Relaxed structures from a DFT study of Sr on Sn's site in Zn2SnO4 (P4122)

They can include metastable forms and reference structures, such as a clean host or a free molecule. Learned potentials proposed many of the starting structures, and made any amorphous part.

A periodic cell (O160Sn39SrZn80, charge -2), relaxed in r2SCAN:
280
Lattice="6.133 12.266 -8.6148 6.133 12.266 8.6148 12.266 -6.133 -8.6148" pbc="T T T"
Zn 17.047 6.135 -15.085
O 18.357 7.697 -15.094
O 16.802 3.193 -12.991
O 16.826 6.073 -12.968
O 16.826 9.339 -13.001
Sn 15.329 4.702 -12.921
O 13.828 6.074 -12.868
O 13.861 9.327 -12.85
Zn 18.406 10.889 -12.918
O 19.97 9.36 -12.817
Zn 16.851 7.696 -11.853
O 15.186 4.558 -10.85
O 12.343 10.675 -10.871
O 15.202 10.68 -10.86
Zn 13.641 -0.018 -10.763
Sn 13.697 3.061 -10.774
O 12.325 4.563 -10.823
Zn 13.641 6.129 -10.767
Sn 13.71 9.19 -10.78
Sn 19.835 9.207 -10.76
O 18.46 10.708 -10.81
Zn 19.784 12.272 -10.768
O 12.323 1.566 -10.716
O 15.191 1.582 -10.686
O 12.329 7.691 -10.721
O 15.2 7.704 -10.687
O 18.459 7.704 -10.706
O 18.467 13.84 -10.717
O 21.336 13.854 -10.686
Zn 10.71 4.563 -9.693
Zn 16.832 4.583 -9.696
Zn 10.762 10.674 -9.677
Zn 16.834 10.718 -9.696
O 7.371 12.089 -8.784
O 13.618 -3.111 -8.746
O 13.827 0.073 -8.667
O 13.841 2.932 -8.703
O 13.83 6.194 -8.669
O 7.709 9.005 -8.699
O 13.84 9.067 -8.706
O 13.883 12.33 -8.69
O 19.981 12.334 -8.668
O 19.984 15.197 -8.699
Zn 12.285 -4.755 -8.63
O 10.705 0.05 -8.559
Zn 12.268 1.371 -8.615
Sn 15.33 1.43 -8.619
O 10.708 6.167 -8.557
O 16.827 6.198 -8.561
Sn 9.206 7.539 -8.615
Zn 12.264 7.51 -8.611
Zn 18.399 7.513 -8.609
Sn 15.326 7.574 -8.615
O 16.853 12.335 -8.571
Zn 12.247 13.648 -8.597
Zn 18.413 13.644 -8.613
Sn 15.349 13.709 -8.628
Sn 21.483 13.71 -8.62
O 10.692 2.919 -8.529
O 10.7 9.007 -8.526
O 16.817 9.064 -8.538
O 16.843 15.2 -8.539
O 11.027 12.093 -8.443
Zn 13.814 -1.583 -7.564
Zn 7.689 4.56 -7.541
Zn 13.819 4.572 -7.546
Zn 7.636 10.671 -7.549
Zn 13.78 10.74 -7.545
Zn 19.96 10.716 -7.534
Zn 19.96 16.842 -7.541
O 15.463 1.58 -6.551
O 15.495 13.845 -6.551
O 9.342 -4.555 -6.529
Sn 10.854 -3.07 -6.459
Zn 10.893 -0.006 -6.459
O 9.341 1.572 -6.545
O 12.207 1.566 -6.512
Sn 10.834 3.062 -6.46
Zn 10.889 6.131 -6.456
Zn 17.023 6.138 -6.462
O 6.072 7.693 -6.509
O 9.343 7.689 -6.541
O 12.201 7.69 -6.507
O 15.465 7.714 -6.55
O 18.337 7.71 -6.515
Sn 10.827 9.205 -6.461
Sn 16.959 9.21 -6.468
Zn 17.013 12.273 -6.468
O 12.273 13.844 -6.465
O 18.348 13.838 -6.517
O 21.605 13.842 -6.548
Sn 16.972 15.335 -6.466
Zn 17.017 18.396 -6.462
O 9.344 -1.58 -6.376
O 12.207 -1.555 -6.386
O 9.338 4.546 -6.378
O 12.207 4.562 -6.407
O 15.461 4.553 -6.386
Sn 4.693 9.192 -6.449
O 6.056 10.68 -6.354
O 9.305 10.657 -6.377
O 15.458 10.693 -6.383
O 18.328 10.714 -6.43
Zn 10.944 12.28 -6.435
Sn 10.854 15.32 -6.447
O 15.472 16.818 -6.377
O 18.342 16.837 -6.408
O 21.593 16.812 -6.37
O 12.225 16.855 -6.351
O 12.247 10.645 -6.322
O 9.468 13.826 -6.257
Zn 7.689 1.551 -5.387
Zn 13.829 1.55 -5.389
Zn 7.697 7.689 -5.39
Zn 13.819 7.695 -5.387
Zn 7.742 13.835 -5.367
Zn 13.863 13.819 -5.366
Zn 19.962 13.825 -5.389
Zn 19.962 19.952 -5.393
O 10.705 -0.056 -4.355
O 4.563 3.221 -4.407
O 10.691 3.206 -4.392
O 16.805 3.196 -4.412
O 4.565 6.077 -4.369
O 10.696 6.063 -4.356
O 16.817 6.071 -4.385
O 10.665 9.316 -4.385
O 16.803 9.335 -4.407
O 16.828 12.213 -4.374
O 16.831 15.473 -4.393
O 16.834 18.337 -4.361
O 10.692 18.362 -4.356
Zn 6.141 -1.38 -4.321
Sn 9.208 -1.434 -4.31
O 7.708 -0.063 -4.259
Sn 9.192 4.693 -4.307
Sn 15.329 4.698 -4.312
Zn 6.128 4.755 -4.308
Zn 12.265 4.755 -4.307
O 7.699 6.072 -4.259
O 13.828 6.073 -4.258
O 19.933 9.395 -4.269
Sn 9.194 10.832 -4.313
Sn 15.335 10.828 -4.306
Zn 6.127 10.89 -4.292
Zn 12.275 10.868 -4.282
Zn 18.403 10.9 -4.325
O 10.725 12.162 -4.298
O 19.976 12.228 -4.257
O 10.732 15.526 -4.339
Sn 9.206 16.969 -4.31
Zn 12.26 17.032 -4.288
Sn 15.333 16.963 -4.306
Zn 18.399 17.022 -4.308
O 13.836 -0.051 -4.243
O 7.713 3.198 -4.232
O 13.841 3.204 -4.227
O 7.706 9.327 -4.216
O 13.854 9.323 -4.206
O 7.69 12.198 -4.227
O 13.848 12.204 -4.229
O 13.87 15.464 -4.207
O 19.97 15.475 -4.226
O 13.841 18.34 -4.244
Zn 16.802 7.688 -3.251
Zn 10.71 13.835 -3.259
Zn 4.52 1.558 -3.245
Zn 10.713 1.562 -3.233
Zn 4.571 7.677 -3.222
Zn 10.703 7.686 -3.231
Zn 16.847 13.822 -3.238
Zn 10.721 19.97 -3.234
Zn 16.843 19.961 -3.237
O 2.796 1.561 -2.353
O 18.438 10.723 -2.261
Sn 7.546 3.057 -2.157
Sn 13.708 3.074 -2.154
O 2.931 4.564 -2.236
O 6.195 4.574 -2.227
O 9.058 4.55 -2.242
O 12.327 4.569 -2.208
O 15.2 4.559 -2.239
Zn 7.505 6.124 -2.153
Zn 13.646 6.134 -2.152
Sn 7.563 9.195 -2.154
Sn 19.81 9.189 -2.16
O 6.188 10.697 -2.197
O 9.055 10.678 -2.231
O 12.333 10.691 -2.187
O 15.202 10.679 -2.229
Zn 7.513 12.267 -2.152
Zn 13.647 12.262 -2.151
O 9.059 16.837 -2.228
O 12.341 16.837 -2.186
O 15.204 16.815 -2.233
Zn 13.653 18.403 -2.154
Zn 7.488 -0.006 -2.142
O 6.177 1.559 -2.134
O 9.065 1.584 -2.087
O 6.191 7.695 -2.096
O 9.055 7.7 -2.067
O 12.318 7.697 -2.1
O 15.174 7.698 -2.062
O 18.391 7.712 -2.147
Sn 13.704 9.193 -2.143
O 12.328 13.831 -2.096
O 15.204 13.842 -2.066
O 9.064 13.852 -2.066
Sn 13.704 15.328 -2.148
O 12.335 19.96 -2.102
O 15.202 19.96 -2.071
Sn 13.71 21.471 -2.149
Zn 10.7 4.577 -1.089
Zn 16.889 4.605 -1.074
Zn 10.7 10.71 -1.086
Zn 16.874 10.687 -1.076
Zn 10.707 16.846 -1.085
Zn 4.588 4.545 -1.044
O 7.755 2.937 -0.098
O 7.706 9.054 -0.082
O 13.827 9.054 -0.072
O 7.699 12.325 -0.053
O 13.834 12.319 -0.051
O 7.711 15.199 -0.077
O 13.851 15.181 -0.079
O 13.838 18.435 -0.052
Sr 3.065 1.263 0.003
O 7.695 6.183 -0.049
O 13.811 6.194 -0.048
Zn 6.131 7.502 0.002
Zn 12.254 7.511 -0.005
Sn 9.191 7.556 0.001
Sn 15.319 7.565 0.013
Zn 12.267 13.639 -0.003
Sn 9.198 13.702 0.002
Sn 15.339 13.686 -0.001
Zn 12.277 19.772 0
O 4.779 3.019 0.138
O 4.568 6.206 0.05
O 10.694 6.187 0.051
O 16.785 6.189 0.077
O 4.545 9.067 0.073
O 10.679 9.056 0.08
O 16.778 9.065 0.099
O 10.696 12.323 0.054
O 10.689 15.196 0.082
O 10.708 18.462 0.05
O 10.698 21.338 0.09
Zn 7.661 4.556 1.083
Zn 7.69 10.704 1.076
Zn 13.834 10.702 1.08
Zn 4.75 6.115 2.148
O 6.069 7.698 2.098
O 9.339 7.701 2.067
O 12.203 7.694 2.099
Sn 4.689 9.193 2.14
Sn 10.831 9.197 2.149
O 9.333 13.848 2.071
O 12.206 13.831 2.092
O 3.202 4.563 2.242
O 6.061 10.691 2.185
O 9.337 10.676 2.23
O 12.209 10.694 2.197
Zn 10.883 12.263 2.153
Sn 10.829 15.334 2.152
O 9.343 16.833 2.232
O 12.209 16.83 2.2
Zn 10.888 18.395 2.152
Zn 7.69 7.68 3.225
Zn 7.687 13.836 3.269
O 10.693 9.328 4.213
O 10.708 12.192 4.228
Sn 9.201 10.83 4.313
Zn 6.124 10.861 4.281
O 7.671 12.161 4.301
Sn 9.195 16.965 4.315
O 7.734 9.312 4.387
O 6.155 10.644 6.32
O 9.095 10.658 6.378
Zn 7.455 12.283 6.434

A periodic cell (O160Sn39SrZn80), relaxed in r2SCAN:
280
Lattice="6.133 12.266 -8.6148 6.133 12.266 8.6148 12.266 -6.133 -8.6148" pbc="T T T"
O 18.401 7.722 -15.194
Zn 17.092 6.141 -15.1
O 16.836 3.211 -13.018
O 16.863 6.075 -12.997
O 16.807 9.326 -12.987
Sn 15.35 4.71 -12.938
O 13.844 6.073 -12.874
Zn 18.383 10.896 -12.894
O 13.832 9.329 -12.834
O 19.956 9.347 -12.816
Zn 16.842 7.674 -11.835
O 15.2 4.561 -10.868
Zn 13.641 -0.005 -10.774
Sn 13.711 3.063 -10.789
O 12.333 4.559 -10.838
Zn 13.642 6.125 -10.774
Sn 13.7 9.186 -10.766
Sn 19.827 9.2 -10.753
O 12.308 10.678 -10.811
O 15.169 10.691 -10.837
O 18.45 10.699 -10.805
Zn 19.775 12.263 -10.761
O 12.33 1.57 -10.728
O 15.204 1.584 -10.693
O 12.32 7.691 -10.718
O 15.191 7.701 -10.683
O 18.454 7.696 -10.704
O 18.459 13.83 -10.71
O 21.331 13.842 -10.687
Zn 10.672 10.478 -9.802
Zn 10.721 4.533 -9.705
Zn 16.83 4.579 -9.692
Zn 16.827 10.692 -9.694
O 13.459 -2.969 -8.816
Zn 12.129 -4.483 -8.72
O 13.827 0.098 -8.682
O 13.844 2.944 -8.713
O 13.831 6.186 -8.671
O 7.713 8.952 -8.705
O 13.838 9.065 -8.694
O 8.454 11.778 -8.686
O 19.975 12.327 -8.666
O 13.757 12.379 -8.655
O 19.986 15.186 -8.697
O 10.712 0.052 -8.559
Zn 12.262 1.395 -8.621
Sn 15.333 1.457 -8.62
O 16.827 6.191 -8.561
Sn 9.211 7.485 -8.612
Zn 12.265 7.481 -8.607
Zn 18.397 7.506 -8.607
Sn 15.327 7.564 -8.612
O 9.969 11.808 -8.55
O 16.82 12.313 -8.573
Zn 18.408 13.631 -8.613
Sn 15.343 13.693 -8.637
Sn 21.48 13.702 -8.623
O 10.693 2.907 -8.527
O 10.717 6.129 -8.549
O 10.701 8.955 -8.517
O 16.812 9.054 -8.534
Zn 12.362 13.886 -8.535
O 16.842 15.175 -8.541
Zn 13.759 -1.489 -7.537
Zn 7.695 4.534 -7.535
Zn 13.824 4.57 -7.538
Zn 13.781 10.73 -7.538
Zn 19.957 10.706 -7.543
Zn 19.97 16.817 -7.531
Zn 7.747 10.467 -7.416
O 15.468 13.84 -6.566
O 21.613 13.847 -6.556
O 9.363 -4.575 -6.528
Zn 10.87 -0.003 -6.452
O 9.34 1.559 -6.545
O 12.207 1.553 -6.511
O 15.466 1.583 -6.545
Sn 10.836 3.052 -6.456
Zn 17.024 6.126 -6.463
O 6.084 7.7 -6.516
O 9.34 7.67 -6.535
O 12.214 7.683 -6.5
O 15.469 7.698 -6.545
O 18.333 7.699 -6.518
Sn 4.705 9.194 -6.473
Sn 16.956 9.195 -6.466
O 12.127 10.744 -6.454
Zn 16.993 12.265 -6.475
O 12.212 13.773 -6.506
O 18.338 13.82 -6.521
Sn 16.971 15.324 -6.47
Zn 17.02 18.38 -6.464
Sn 10.829 -3.065 -6.433
O 9.323 -1.586 -6.355
O 12.182 -1.553 -6.361
O 9.34 4.53 -6.374
O 12.214 4.549 -6.398
O 15.47 4.547 -6.373
Zn 10.895 6.111 -6.445
Sn 10.832 9.169 -6.44
O 6.1 10.684 -6.423
O 15.441 10.677 -6.388
O 18.315 10.71 -6.443
Zn 10.755 12.282 -6.379
Sn 10.888 15.34 -6.361
O 15.477 16.809 -6.38
O 18.349 16.819 -6.414
O 21.634 16.833 -6.394
O 9.329 10.594 -6.251
O 12.246 16.861 -6.307
O 9.469 13.841 -6.235
Zn 7.69 1.54 -5.393
Zn 13.826 1.551 -5.386
Zn 7.696 7.669 -5.375
Zn 13.833 7.677 -5.384
Zn 13.845 13.799 -5.381
Zn 19.965 13.828 -5.403
Zn 19.963 19.95 -5.388
Zn 7.724 13.81 -5.33
O 4.563 3.21 -4.408
O 10.692 3.186 -4.386
O 16.837 3.214 -4.381
O 10.706 6.049 -4.353
O 4.575 6.081 -4.376
O 16.836 6.062 -4.361
O 10.722 9.298 -4.356
O 16.805 9.322 -4.403
Zn 18.4 10.944 -4.374
O 16.805 12.22 -4.393
O 16.832 15.459 -4.402
O 16.842 18.316 -4.369
O 10.672 18.357 -4.361
Zn 6.119 -1.396 -4.316
Sn 9.178 -1.434 -4.291
O 10.679 -0.065 -4.343
Sn 9.203 4.679 -4.309
Zn 12.275 4.738 -4.303
Sn 15.337 4.692 -4.305
Zn 6.134 4.755 -4.323
O 7.707 6.055 -4.256
O 19.938 9.392 -4.313
Sn 15.333 10.82 -4.31
Zn 6.149 10.867 -4.299
Zn 12.273 10.869 -4.31
O 10.717 12.154 -4.266
O 13.829 12.187 -4.257
O 19.988 12.229 -4.265
O 10.729 15.528 -4.301
Sn 15.337 16.944 -4.31
Sn 9.185 16.967 -4.3
Zn 18.413 17.011 -4.32
O 7.67 -0.063 -4.234
O 13.82 -0.056 -4.245
O 7.709 3.183 -4.232
O 13.853 3.197 -4.218
O 13.84 6.064 -4.248
O 7.711 9.304 -4.191
O 13.835 9.329 -4.229
Sn 9.218 10.789 -4.222
O 7.706 12.17 -4.218
O 13.858 15.446 -4.222
O 19.996 15.476 -4.244
Zn 12.26 17.07 -4.25
O 13.857 18.337 -4.236
Zn 4.518 1.546 -3.255
Zn 10.706 1.549 -3.22
Zn 4.578 7.694 -3.243
Zn 10.709 7.657 -3.212
Zn 16.824 7.675 -3.243
Zn 10.702 13.824 -3.226
Zn 16.845 13.821 -3.239
Zn 16.842 19.931 -3.249
Zn 10.708 19.963 -3.234
O 2.803 1.593 -2.311
Sn 19.776 9.218 -2.254
O 18.408 10.738 -2.323
Sn 7.554 3.058 -2.173
O 2.931 4.548 -2.242
O 9.064 4.534 -2.246
O 6.202 4.569 -2.24
O 12.336 4.558 -2.204
O 15.22 4.55 -2.229
Zn 7.515 6.123 -2.156
Zn 13.66 6.119 -2.155
Sn 13.699 9.187 -2.152
O 6.185 10.685 -2.195
O 9.052 10.651 -2.176
O 12.332 10.683 -2.19
O 15.191 10.676 -2.243
Zn 13.637 12.251 -2.156
Sn 13.705 15.316 -2.157
O 9.049 16.828 -2.225
O 12.345 16.832 -2.183
O 15.208 16.794 -2.241
Sn 13.715 21.439 -2.168
Zn 7.446 0.004 -2.134
O 9.034 1.557 -2.083
Sn 13.708 3.061 -2.149
O 18.456 7.646 -2.117
O 6.178 7.676 -2.091
O 9.051 7.686 -2.063
O 12.337 7.673 -2.098
O 15.197 7.703 -2.056
Sn 7.544 9.174 -2.128
Zn 7.497 12.255 -2.139
O 9.052 13.841 -2.068
O 12.329 13.822 -2.097
O 15.201 13.824 -2.072
Zn 13.667 18.387 -2.149
O 15.21 19.941 -2.071
O 12.329 19.957 -2.113
O 6.129 1.574 -2.04
Zn 4.615 4.612 -1.074
Zn 10.707 4.556 -1.087
Zn 16.89 4.606 -1.082
Zn 10.728 10.692 -1.056
Zn 16.856 10.734 -1.108
Zn 10.706 16.84 -1.086
O 7.788 2.973 -0.097
O 7.689 6.178 -0.052
O 7.702 9.033 -0.068
O 13.819 9.036 -0.078
O 7.698 12.323 -0.051
O 13.838 12.307 -0.055
O 7.71 15.187 -0.074
O 13.852 15.168 -0.086
O 13.835 18.402 -0.057
O 10.699 6.167 0.048
O 13.847 6.163 -0.05
O 16.903 6.255 0.037
Zn 6.13 7.503 0.013
Sn 9.196 7.54 0.003
Zn 12.263 7.478 -0.015
Sn 15.309 7.557 0.024
Zn 12.273 13.633 -0.004
Sn 9.204 13.693 -0.003
Sn 15.337 13.679 -0.004
O 10.711 18.46 0.046
Zn 12.283 19.753 -0.007
Sr 3.007 1.741 0.054
O 4.557 6.21 0.066
O 10.694 9.027 0.07
O 4.555 9.071 0.086
O 16.717 9.12 0.104
O 10.705 12.32 0.052
O 10.689 15.192 0.075
O 10.7 21.341 0.071
O 4.88 3.113 0.194
Zn 7.675 4.59 1.106
Zn 7.678 10.696 1.062
Zn 13.829 10.691 1.069
O 6.065 7.684 2.104
O 9.348 7.686 2.066
O 12.223 7.67 2.087
Sn 10.856 9.172 2.131
Zn 10.899 12.259 2.143
O 9.345 13.839 2.064
O 12.21 13.829 2.091
Sn 10.834 15.33 2.143
Zn 10.895 18.397 2.144
O 3.184 4.53 2.239
Zn 4.74 6.116 2.153
Sn 4.705 9.194 2.158
O 6.07 10.694 2.197
O 9.35 10.654 2.181
O 12.212 10.685 2.194
O 9.346 16.829 2.222
O 12.21 16.828 2.199
Zn 7.691 7.668 3.218
Zn 7.697 13.822 3.218
O 10.693 9.305 4.192
Sn 9.187 10.791 4.228
O 10.693 12.176 4.228
Zn 6.137 10.888 4.32
O 7.697 12.168 4.283
Sn 9.21 16.971 4.298
O 7.679 9.307 4.363
O 9.088 10.592 6.256
Zn 7.673 12.284 6.4
O 6.288 10.753 6.464

A periodic cell (O160Sn39SrZn80, charge +1, atomic moments summing to 0.9 μB), relaxed in r2SCAN:
280
Lattice="6.133 12.266 -8.6148 6.133 12.266 8.6148 12.266 -6.133 -8.6148" pbc="T T T"
Zn 16.959 6.132 -15.036
O 18.248 7.625 -14.957
O 16.792 3.209 -12.999
O 16.817 9.357 -12.977
Sn 15.305 4.707 -12.907
O 13.811 6.081 -12.863
O 16.807 6.063 -12.943
O 13.858 9.338 -12.851
Zn 18.4 10.908 -12.897
O 19.975 9.365 -12.83
Zn 16.848 7.701 -11.848
O 12.355 10.677 -10.892
O 15.193 10.693 -10.851
Zn 13.646 0.018 -10.788
Sn 13.687 3.073 -10.773
O 12.315 4.571 -10.831
O 15.178 4.56 -10.846
Zn 13.635 6.13 -10.761
Sn 13.722 9.185 -10.784
Sn 19.831 9.207 -10.77
O 18.46 10.71 -10.811
Zn 19.776 12.274 -10.771
O 12.32 1.573 -10.729
O 15.188 1.589 -10.707
O 12.326 7.701 -10.716
O 15.198 7.702 -10.688
O 18.462 7.701 -10.718
O 18.463 13.842 -10.718
O 21.338 13.861 -10.69
Zn 10.704 4.564 -9.707
Zn 16.83 4.588 -9.701
Zn 10.836 10.6 -9.696
Zn 16.833 10.722 -9.699
O 13.815 0.14 -8.691
O 13.848 2.956 -8.708
O 13.835 6.197 -8.667
O 7.739 9.029 -8.681
O 13.836 9.068 -8.705
O 13.845 12.34 -8.686
O 19.962 12.335 -8.676
O 19.98 15.202 -8.701
O 10.711 0.071 -8.565
Zn 12.255 1.43 -8.622
Sn 15.347 1.464 -8.641
O 16.827 6.199 -8.569
Sn 9.225 7.511 -8.628
Zn 12.277 7.5 -8.609
Zn 18.396 7.51 -8.628
Sn 15.33 7.574 -8.617
O 16.829 12.338 -8.57
Sr 9.072 13.077 -8.603
Zn 18.392 13.649 -8.62
Zn 12.227 13.654 -8.626
Sn 15.33 13.715 -8.625
Sn 21.46 13.702 -8.627
O 10.696 2.933 -8.529
O 10.717 6.156 -8.546
O 10.705 8.997 -8.513
O 16.811 9.07 -8.546
O 16.82 15.205 -8.539
O 11.059 12.045 -8.44
Zn 19.95 10.709 -7.558
Zn 7.701 4.571 -7.545
Zn 13.825 4.584 -7.537
Zn 13.792 10.733 -7.549
Zn 19.928 16.833 -7.537
Zn 13.828 -1.265 -7.368
Zn 7.647 10.027 -7.06
O 9.344 1.583 -6.551
O 15.46 1.588 -6.558
O 9.305 7.736 -6.55
O 21.587 13.836 -6.552
O 15.477 13.85 -6.55
O 9.308 -4.548 -6.524
Zn 10.862 0.012 -6.458
O 12.21 1.565 -6.51
Sn 10.839 3.068 -6.457
Zn 17.023 6.138 -6.474
O 12.206 7.671 -6.5
O 15.474 7.713 -6.545
O 18.319 7.712 -6.54
O 6.106 7.764 -6.53
Sn 16.953 9.219 -6.483
Zn 17.005 12.282 -6.474
O 18.331 13.848 -6.525
O 12.257 13.865 -6.498
Sn 10.779 15.294 -6.501
Sn 16.951 15.344 -6.467
Zn 16.997 18.402 -6.465
Sn 10.837 -3.071 -6.417
O 9.344 -1.579 -6.369
O 12.186 -1.545 -6.381
O 9.344 4.56 -6.375
O 12.219 4.56 -6.394
O 15.476 4.566 -6.372
Zn 10.893 6.116 -6.446
Sn 4.636 9.189 -6.443
Sn 10.858 9.185 -6.442
O 6.024 10.69 -6.382
O 9.322 10.66 -6.371
O 15.459 10.698 -6.383
O 18.328 10.717 -6.434
Zn 11.022 12.291 -6.396
O 12.173 16.816 -6.417
O 15.453 16.828 -6.38
O 18.324 16.843 -6.407
O 21.586 16.843 -6.374
O 12.254 10.646 -6.312
O 9.434 13.744 -6.333
Zn 7.695 1.558 -5.396
Zn 13.824 1.573 -5.374
Zn 13.831 7.692 -5.389
Zn 7.72 13.837 -5.36
Zn 13.848 13.846 -5.369
Zn 19.928 13.843 -5.387
Zn 19.921 19.964 -5.369
Zn 7.692 7.638 -5.33
O 10.7 -0.046 -4.356
O 4.549 3.223 -4.421
O 10.697 3.206 -4.389
O 16.851 3.228 -4.39
O 4.593 6.106 -4.41
O 10.696 6.068 -4.358
O 10.671 9.319 -4.378
O 16.824 9.347 -4.406
O 16.837 12.214 -4.367
O 10.709 15.5 -4.387
O 16.816 15.485 -4.396
O 10.71 18.362 -4.355
O 16.82 18.353 -4.367
Zn 6.153 -1.372 -4.339
Sn 9.202 -1.418 -4.298
O 13.845 -0.05 -4.256
O 7.703 -0.05 -4.263
Zn 6.127 4.737 -4.304
Sn 9.202 4.685 -4.3
Sn 15.345 4.71 -4.305
Zn 12.274 4.76 -4.306
O 16.868 6.069 -4.342
O 19.967 9.387 -4.333
Sn 9.221 10.843 -4.276
Sn 15.334 10.842 -4.313
Zn 6.108 10.904 -4.264
Zn 12.29 10.865 -4.262
Zn 18.401 10.916 -4.347
O 10.741 12.177 -4.313
O 19.968 12.23 -4.27
Sn 9.222 16.975 -4.285
Zn 12.26 17.004 -4.336
Sn 15.324 16.978 -4.31
Zn 18.38 17.034 -4.309
O 13.821 18.354 -4.255
O 7.709 3.2 -4.234
O 13.863 3.217 -4.221
O 7.694 6.049 -4.238
O 13.85 6.084 -4.243
O 7.71 9.34 -4.242
O 13.87 9.323 -4.203
O 7.696 12.182 -4.236
O 13.846 12.218 -4.24
O 13.849 15.487 -4.215
O 19.96 15.481 -4.23
Zn 16.761 7.715 -3.279
Zn 10.718 13.846 -3.252
Zn 4.537 1.572 -3.248
Zn 10.707 1.565 -3.227
Zn 4.575 7.692 -3.234
Zn 10.7 7.675 -3.216
Zn 16.838 13.838 -3.245
Zn 10.72 19.968 -3.237
Zn 16.852 19.961 -3.239
O 2.774 1.516 -2.275
O 2.966 4.578 -2.302
Sn 19.899 9.232 -2.29
Zn 7.499 -0.001 -2.154
Sn 7.549 3.054 -2.165
Sn 13.702 3.073 -2.156
O 9.052 4.546 -2.237
O 6.178 4.555 -2.214
O 12.329 4.573 -2.21
O 15.209 4.563 -2.233
Zn 13.638 6.137 -2.157
Sn 7.562 9.188 -2.158
O 6.19 10.692 -2.199
O 9.058 10.673 -2.219
O 12.34 10.705 -2.189
O 15.209 10.686 -2.238
O 18.478 10.693 -2.236
Zn 13.655 12.287 -2.159
O 9.057 16.837 -2.222
O 15.192 16.846 -2.239
O 12.33 16.861 -2.207
Zn 13.627 18.434 -2.185
O 6.165 1.558 -2.128
O 9.053 1.58 -2.082
Zn 7.496 6.112 -2.138
O 6.189 7.692 -2.109
O 9.049 7.699 -2.07
O 12.329 7.704 -2.099
O 18.439 7.773 -2.114
Sn 13.706 9.207 -2.142
Zn 7.51 12.265 -2.148
O 12.332 13.849 -2.103
O 9.063 13.851 -2.088
O 15.2 13.864 -2.073
Sn 13.699 15.356 -2.148
O 12.339 20.046 -2.096
O 15.202 20.018 -2.069
Sn 13.733 21.531 -2.123
O 15.199 7.714 -2.03
Zn 10.697 4.579 -1.089
Zn 16.837 4.573 -1.08
Zn 10.712 10.705 -1.074
Zn 16.854 10.746 -1.097
Zn 10.71 16.846 -1.089
Zn 4.582 4.501 -1.025
O 1.805 3.409 -0.203
Zn 18.104 7.625 -0.187
O 7.701 2.926 -0.098
O 13.797 6.181 -0.051
O 7.698 9.053 -0.087
O 13.809 9.077 -0.069
O 7.706 12.331 -0.058
O 13.843 12.331 -0.059
O 7.715 15.191 -0.088
O 13.853 15.2 -0.083
O 13.825 18.454 -0.071
O 4.547 6.189 0.042
O 7.681 6.184 -0.049
O 10.68 6.19 0.05
Zn 6.123 7.501 -0.005
Zn 12.223 7.515 -0.016
Sn 9.177 7.559 0.003
O 10.708 12.326 0.043
Zn 12.273 13.642 -0.013
Sn 9.213 13.703 -0.027
Sn 15.339 13.707 -0.009
O 10.705 18.474 0.045
Zn 12.256 19.77 -0.029
O 4.58 2.854 0.074
O 16.812 6.212 0.061
Sn 15.245 7.577 0.052
O 4.56 9.071 0.068
O 10.674 9.053 0.076
O 16.759 9.092 0.109
O 10.701 15.2 0.062
O 10.682 21.343 0.092
O 1.227 2.415 0.629
Zn 7.657 4.557 1.078
Zn 7.695 10.706 1.059
Zn 13.832 10.733 1.091
O 9.359 13.853 2.041
Zn 4.76 6.124 2.144
O 6.066 7.706 2.102
O 9.322 7.717 2.072
O 12.19 7.697 2.093
Sn 4.684 9.197 2.136
Sn 10.826 9.199 2.142
Zn 10.895 12.273 2.137
O 12.215 13.838 2.084
Sn 10.847 15.343 2.127
Zn 10.921 18.409 2.124
O 6.06 10.692 2.162
O 9.341 10.68 2.226
O 12.204 10.699 2.201
O 9.353 16.841 2.191
O 12.219 16.846 2.194
O 3.205 4.583 2.263
Zn 7.7 13.869 3.127
Zn 7.679 7.699 3.234
O 10.682 9.336 4.219
Zn 6.142 10.823 4.221
O 7.684 12.176 4.17
O 10.707 12.213 4.233
Sn 9.218 17.015 4.247
Sn 9.229 10.836 4.297
O 7.71 9.374 4.419
Zn 7.424 12.403 6.095
O 9.081 10.77 6.42
O 6.276 10.828 6.51
